Relaxed structures: P4/nmm NaMgAs(001) on R3m CsGeI3(11-20)

8 cells of NaMgAs(001) on 3 of CsGeI3(11-20), with [100] along [1-102]; the film is strained by +2.7% and −3.0% in the plane and +0.4% along its normal. The learned potential PET-MAD placed the film on the substrate, for up to three pairs of terminations. DFT then relaxed up to 6 Å on each side of the interface, with the rest of the substrate held and the rest of the film rigid, and the same atoms of each slab alone.

The interface (48 As, 18 Cs, 18 Ge, 54 I, 48 Mg and 48 Na atoms), relaxed in r2SCAN+rVV10:
234
Lattice="0.2331 8.5009 0 -17.8659 0 0 0 0 60.48" pbc="T T F"
I -14.693 2.799 7.211
I -8.738 2.799 7.211
I -2.783 2.799 7.211
Ge -14.682 0.594 8.802
Ge -8.727 0.594 8.802
Ge -2.771 0.594 8.802
I -11.967 0.033 8.887
I -6.011 0.033 8.887
I -0.056 0.033 8.887
Cs -17.703 4.217 9.365
Cs -11.748 4.217 9.365
Cs -5.792 4.217 9.365
I -14.72 6.309 11.116
I -8.765 6.309 11.116
I -2.81 6.309 11.116
I -14.83 1.965 11.182
I -8.875 1.965 11.182
I -2.919 1.965 11.182
I -11.847 4.215 13.223
I -5.892 4.215 13.223
I 0.064 4.215 13.223
Ge -14.589 4.501 13.223
Ge -8.634 4.501 13.223
Ge -2.679 4.501 13.223
Cs -11.679 8.499 13.223
Cs -5.724 8.499 13.223
Cs 0.231 8.499 13.223
I -14.856 2.07 15.327
I -8.901 2.07 15.327
I -2.946 2.07 15.327
I -14.74 6.321 15.289
I -8.785 6.321 15.289
I -2.829 6.321 15.289
Ge -14.706 0.25 17.392
Ge -8.751 0.25 17.392
Ge -2.795 0.25 17.392
Cs -11.796 4.248 17.392
Cs -5.84 4.248 17.392
Cs 0.115 4.248 17.392
I -11.73 8.465 17.392
I -5.775 8.465 17.392
I 0.18 8.465 17.392
I -14.856 2.07 19.458
I -8.901 2.07 19.458
I -2.946 2.07 19.458
I -14.74 6.321 19.496
I -8.785 6.321 19.496
I -2.829 6.321 19.496
I -11.847 4.215 21.562
I -5.892 4.215 21.562
I 0.064 4.215 21.562
Ge -14.589 4.501 21.562
Ge -8.634 4.501 21.562
Ge -2.679 4.501 21.562
Cs -11.679 8.499 21.562
Cs -5.724 8.499 21.562
Cs 0.231 8.499 21.562
I -14.74 6.321 23.628
I -8.785 6.321 23.628
I -2.829 6.321 23.628
I -14.856 2.07 23.666
I -8.901 2.07 23.666
I -2.946 2.07 23.666
Ge -14.706 0.25 25.732
Ge -8.751 0.25 25.732
Ge -2.795 0.25 25.732
Cs -11.796 4.248 25.732
Cs -5.84 4.248 25.732
Cs 0.115 4.248 25.732
I -11.73 8.465 25.732
I -5.775 8.465 25.732
I 0.18 8.465 25.732
I -14.846 6.107 27.706
I -8.874 2.111 27.816
I -2.913 2.121 27.816
I -2.816 6.179 27.838
I -14.841 2.02 27.886
I -8.619 6.171 27.853
Cs -5.897 0.186 29.468
Cs -0.145 0.029 29.564
Cs -11.726 0.068 29.565
I -11.893 4.545 30.164
Ge -14.626 5.025 30.2
Ge -8.619 4.936 30.317
Ge -2.784 4.902 30.294
I -5.948 4.183 30.459
I -0.061 4.437 30.576
I -14.635 7.49 31.38
I -2.948 7.247 31.72
I -8.391 7.294 31.695
Na -5.642 2.686 34.049
Na -5.565 6.781 34.006
Na -14.579 2.579 34.127
Na -10.108 2.614 34.126
Na -1.126 2.672 34.071
Na -10.198 6.741 34.141
Na -0.914 6.785 34.09
Na -14.454 6.753 34.266
As -16.869 0.475 35.092
As -12.403 0.466 35.101
As -7.932 0.5 35.09
As -3.47 0.508 35.083
As -16.734 4.709 35.127
As -12.295 4.701 35.138
As -7.838 4.707 35.098
As -3.349 4.709 35.085
Mg -10.162 0.471 36.639
Mg -5.699 0.487 36.619
Mg -1.242 0.484 36.626
Mg -5.587 4.72 36.646
Mg -3.298 6.857 36.639
Mg -14.638 0.47 36.65
Mg -16.817 2.587 36.705
Mg -12.34 2.579 36.711
Mg -7.871 2.6 36.7
Mg -3.413 2.607 36.689
Mg -14.522 4.698 36.697
Mg -10.05 4.708 36.68
Mg -1.125 4.718 36.661
Mg -16.701 6.849 36.704
Mg -12.226 6.844 36.72
Mg -7.761 6.853 36.651
As -14.579 2.573 38.244
As -10.107 2.582 38.239
As -5.641 2.599 38.23
As -1.181 2.594 38.232
As -14.466 6.849 38.231
As -9.983 6.851 38.222
As -5.527 6.857 38.195
As -1.076 6.857 38.209
Na -16.869 0.471 39.271
Na -12.402 0.471 39.271
Na -7.936 0.471 39.271
Na -3.47 0.471 39.271
Na -16.752 4.721 39.271
Na -12.286 4.721 39.271
Na -7.819 4.721 39.271
Na -3.353 4.721 39.271
Na -14.578 2.596 41.181
Na -10.111 2.596 41.181
Na -5.645 2.596 41.181
Na -1.178 2.596 41.181
Na -14.461 6.847 41.181
Na -9.995 6.847 41.181
Na -5.528 6.847 41.181
Na -1.062 6.847 41.181
As -16.869 0.471 42.233
As -12.402 0.471 42.233
As -7.936 0.471 42.233
As -3.469 0.471 42.233
As -16.752 4.721 42.233
As -12.286 4.721 42.233
As -7.819 4.721 42.233
As -3.353 4.721 42.233
Mg -14.635 0.471 43.765
Mg -10.169 0.471 43.765
Mg -5.702 0.471 43.765
Mg -1.236 0.471 43.765
Mg -16.81 2.596 43.799
Mg -12.343 2.596 43.799
Mg -7.877 2.596 43.799
Mg -3.41 2.596 43.799
Mg -14.519 4.722 43.765
Mg -10.052 4.722 43.765
Mg -5.586 4.722 43.765
Mg -1.119 4.722 43.765
Mg -16.693 6.847 43.799
Mg -12.227 6.847 43.799
Mg -7.76 6.847 43.799
Mg -3.294 6.847 43.799
As -14.577 2.596 45.331
As -10.111 2.596 45.331
As -5.644 2.596 45.331
As -1.178 2.596 45.331
As -14.461 6.847 45.331
As -9.994 6.847 45.331
As -5.528 6.847 45.331
As -1.061 6.847 45.331
Na -16.869 0.471 46.382
Na -12.402 0.471 46.382
Na -7.936 0.471 46.382
Na -3.47 0.471 46.382
Na -16.752 4.721 46.382
Na -12.286 4.721 46.382
Na -7.819 4.721 46.382
Na -3.353 4.721 46.382
Na -14.578 2.596 48.293
Na -10.111 2.596 48.293
Na -5.645 2.596 48.293
Na -1.178 2.596 48.293
Na -14.461 6.847 48.293
Na -9.995 6.847 48.293
Na -5.528 6.847 48.293
Na -1.062 6.847 48.293
As -16.875 0.472 49.308
As -12.409 0.472 49.308
As -7.942 0.472 49.308
As -3.476 0.472 49.308
As -16.759 4.723 49.308
As -12.292 4.723 49.308
As -7.826 4.723 49.308
As -3.359 4.723 49.308
Mg -14.647 0.47 50.83
Mg -10.18 0.47 50.83
Mg -5.714 0.47 50.83
Mg -1.247 0.47 50.83
Mg -14.53 4.72 50.83
Mg -10.064 4.72 50.83
Mg -5.597 4.72 50.83
Mg -1.131 4.72 50.83
Mg -16.818 2.597 50.86
Mg -12.352 2.597 50.86
Mg -7.885 2.597 50.86
Mg -3.419 2.597 50.86
Mg -16.702 6.848 50.86
Mg -12.235 6.848 50.86
Mg -7.769 6.848 50.86
Mg -3.302 6.848 50.86
As -14.587 2.598 52.41
As -10.121 2.598 52.41
As -5.654 2.598 52.41
As -1.188 2.598 52.41
As -14.471 6.849 52.41
As -10.004 6.849 52.41
As -5.538 6.849 52.41
As -1.071 6.849 52.41
Na -16.875 0.476 53.333
Na -12.408 0.476 53.333
Na -7.942 0.476 53.333
Na -3.476 0.476 53.333
Na -16.758 4.726 53.333
Na -12.292 4.726 53.333
Na -7.825 4.726 53.333
Na -3.359 4.726 53.333

The strained slab of P4/nmm NaMgAs(001) alone (48 As, 48 Mg and 48 Na atoms), relaxed in r2SCAN+rVV10:
144
Lattice="0.2331 8.5009 0 -17.8659 0 0 0 0 33.6" pbc="T T F"
Na -14.572 2.606 7.189
Na -10.106 2.606 7.189
Na -5.639 2.606 7.189
Na -1.173 2.606 7.189
Na -14.456 6.857 7.189
Na -9.989 6.857 7.189
Na -5.523 6.857 7.189
Na -1.056 6.857 7.189
As -16.865 0.479 8.124
As -12.399 0.479 8.124
As -7.932 0.479 8.124
As -3.466 0.479 8.124
As -16.749 4.73 8.124
As -12.282 4.73 8.124
As -7.816 4.73 8.124
As -3.349 4.73 8.124
Mg -14.632 0.479 9.683
Mg -10.166 0.479 9.683
Mg -5.699 0.479 9.683
Mg -1.233 0.479 9.683
Mg -16.807 2.605 9.717
Mg -12.341 2.605 9.717
Mg -7.874 2.605 9.717
Mg -3.408 2.605 9.717
Mg -14.516 4.73 9.683
Mg -10.049 4.73 9.683
Mg -5.583 4.73 9.683
Mg -1.116 4.73 9.683
Mg -16.69 6.855 9.717
Mg -12.224 6.855 9.717
Mg -7.758 6.855 9.717
Mg -3.291 6.855 9.717
As -14.574 2.605 11.245
As -10.107 2.605 11.245
As -5.641 2.605 11.245
As -1.174 2.605 11.245
As -14.457 6.855 11.245
As -9.991 6.855 11.245
As -5.524 6.855 11.245
As -1.058 6.855 11.245
Na -16.866 0.478 12.285
Na -12.399 0.478 12.285
Na -7.933 0.478 12.285
Na -3.466 0.478 12.285
Na -16.749 4.728 12.285
Na -12.283 4.728 12.285
Na -7.816 4.728 12.285
Na -3.35 4.728 12.285
Na -14.575 2.603 14.196
Na -10.108 2.603 14.196
Na -5.642 2.603 14.196
Na -1.175 2.603 14.196
Na -14.458 6.854 14.196
Na -9.992 6.854 14.196
Na -5.525 6.854 14.196
Na -1.059 6.854 14.196
As -16.865 0.478 15.247
As -12.399 0.478 15.247
As -7.932 0.478 15.247
As -3.466 0.478 15.247
As -16.749 4.728 15.247
As -12.282 4.728 15.247
As -7.816 4.728 15.247
As -3.349 4.728 15.247
Mg -14.632 0.478 16.779
Mg -10.165 0.478 16.779
Mg -5.699 0.478 16.779
Mg -1.233 0.478 16.779
Mg -16.807 2.603 16.813
Mg -12.34 2.603 16.813
Mg -7.874 2.603 16.813
Mg -3.407 2.603 16.813
Mg -14.516 4.728 16.779
Mg -10.049 4.728 16.779
Mg -5.582 4.728 16.779
Mg -1.116 4.728 16.779
Mg -16.69 6.854 16.813
Mg -12.224 6.854 16.813
Mg -7.757 6.854 16.813
Mg -3.291 6.854 16.813
As -14.574 2.603 18.345
As -10.108 2.603 18.345
As -5.641 2.603 18.345
As -1.175 2.603 18.345
As -14.457 6.853 18.345
As -9.991 6.853 18.345
As -5.524 6.853 18.345
As -1.058 6.853 18.345
Na -16.866 0.478 19.396
Na -12.399 0.478 19.396
Na -7.933 0.478 19.396
Na -3.466 0.478 19.396
Na -16.749 4.728 19.396
Na -12.283 4.728 19.396
Na -7.816 4.728 19.396
Na -3.35 4.728 19.396
Na -14.575 2.603 21.307
Na -10.108 2.603 21.307
Na -5.642 2.603 21.307
Na -1.175 2.603 21.307
Na -14.458 6.854 21.307
Na -9.992 6.854 21.307
Na -5.525 6.854 21.307
Na -1.059 6.854 21.307
As -16.872 0.479 22.322
As -12.406 0.479 22.322
As -7.939 0.479 22.322
As -3.473 0.479 22.322
As -16.756 4.729 22.322
As -12.289 4.729 22.322
As -7.823 4.729 22.322
As -3.356 4.729 22.322
Mg -14.644 0.476 23.845
Mg -10.177 0.476 23.845
Mg -5.711 0.476 23.845
Mg -1.244 0.476 23.845
Mg -14.527 4.727 23.845
Mg -10.061 4.727 23.845
Mg -5.594 4.727 23.845
Mg -1.128 4.727 23.845
Mg -16.815 2.604 23.874
Mg -12.349 2.604 23.874
Mg -7.882 2.604 23.874
Mg -3.416 2.604 23.874
Mg -16.699 6.854 23.874
Mg -12.232 6.854 23.874
Mg -7.766 6.854 23.874
Mg -3.299 6.854 23.874
As -14.584 2.605 25.424
As -10.118 2.605 25.424
As -5.651 2.605 25.424
As -1.185 2.605 25.424
As -14.468 6.855 25.424
As -10.001 6.855 25.424
As -5.535 6.855 25.424
As -1.068 6.855 25.424
Na -16.872 0.482 26.347
Na -12.405 0.482 26.347
Na -7.939 0.482 26.347
Na -3.472 0.482 26.347
Na -16.755 4.733 26.347
Na -12.289 4.733 26.347
Na -7.822 4.733 26.347
Na -3.356 4.733 26.347
